Relaxed structures: SnO on Bi2Te2S

In the stack, the two sheets are strained by up to about 3% to share a cell.

The stack (Bi22O24S11Sn24Te22), relaxed in r2SCAN+rVV10:
103
Lattice="11.2504 0 0 0.4 15.161 0 0 0 27.2839" pbc="T T F"
Te 11.245 0.026 6.993
Te 7.192 1.405 6.992
Te 3.137 2.783 6.993
Te 10.334 4.162 6.994
Te 6.279 5.54 6.994
Te 2.223 6.917 6.995
Te 9.418 8.296 6.993
Te 5.363 9.673 6.993
Te 1.308 11.051 6.993
Te 8.505 12.431 6.991
Te 4.45 13.807 6.993
Bi 2.401 0.454 8.778
Bi 9.592 1.829 8.775
Bi 5.541 3.209 8.779
Bi 1.487 4.588 8.773
Bi 8.681 5.968 8.775
Bi 4.631 7.348 8.776
Bi 0.574 8.727 8.773
Bi 7.769 10.106 8.776
Bi 3.718 11.483 8.778
Bi 10.909 12.859 8.775
Bi 6.854 14.236 8.78
S 4.801 0.916 10.52
S 0.744 2.292 10.53
S 7.941 3.679 10.529
S 3.893 5.043 10.529
S 11.086 6.427 10.536
S 7.028 7.817 10.523
S 2.966 9.187 10.53
S 10.159 10.567 10.525
S 6.104 11.952 10.517
S 2.054 13.324 10.528
S 9.255 14.705 10.522
Bi 0 0.008 12.28
Bi 7.197 1.385 12.28
Bi 3.139 2.763 12.286
Bi 10.34 4.14 12.272
Bi 6.281 5.517 12.276
Bi 2.227 6.896 12.274
Bi 9.426 8.271 12.261
Bi 5.365 9.653 12.272
Bi 1.313 11.032 12.273
Bi 8.51 12.409 12.269
Bi 4.452 13.79 12.284
Te 7.768 10.088 14.046
Te 2.403 0.43 14.082
Te 9.6 1.808 14.069
Te 5.551 3.196 14.074
Te 1.498 4.562 14.072
Te 8.698 5.948 14.052
Te 4.638 7.334 14.066
Te 0.579 8.691 14.055
Te 3.714 11.461 14.07
Te 10.901 12.829 14.061
Te 6.852 14.221 14.068
Sn 0.361 2.067 17.914
Sn 4.105 2.064 17.917
Sn 7.853 2.066 17.917
Sn 4.206 5.848 17.92
Sn 0.453 5.862 17.918
Sn 7.948 5.855 17.934
Sn 4.31 9.644 17.917
Sn 8.064 9.639 17.938
Sn 0.558 9.658 17.931
Sn 0.667 13.442 17.926
Sn 4.409 13.44 17.913
Sn 8.166 13.432 17.919
O 0.311 0.174 19.089
O 4.059 0.171 19.086
O 7.809 0.17 19.081
O 2.233 2.065 19.11
O 5.982 2.064 19.108
O 9.733 2.065 19.1
O 0.409 3.962 19.08
O 4.158 3.957 19.089
O 7.908 3.959 19.091
O 2.33 5.855 19.106
O 6.077 5.853 19.12
O 9.833 5.855 19.111
O 4.258 7.748 19.082
O 8.008 7.748 19.104
O 0.51 7.755 19.086
O 2.437 9.647 19.11
O 6.182 9.645 19.113
O 9.937 9.646 19.125
O 0.612 11.547 19.098
O 4.36 11.542 19.079
O 8.11 11.54 19.092
O 2.54 13.437 19.114
O 6.287 13.436 19.102
O 10.038 13.437 19.111
Sn 2.186 0.17 20.277
Sn 5.935 0.168 20.273
Sn 9.685 0.171 20.273
Sn 2.283 3.958 20.274
Sn 6.032 3.954 20.279
Sn 9.787 3.956 20.274
Sn 2.386 7.748 20.274
Sn 6.128 7.749 20.282
Sn 9.889 7.746 20.284
Sn 2.49 11.54 20.277
Sn 6.232 11.542 20.274
Sn 9.985 11.543 20.283
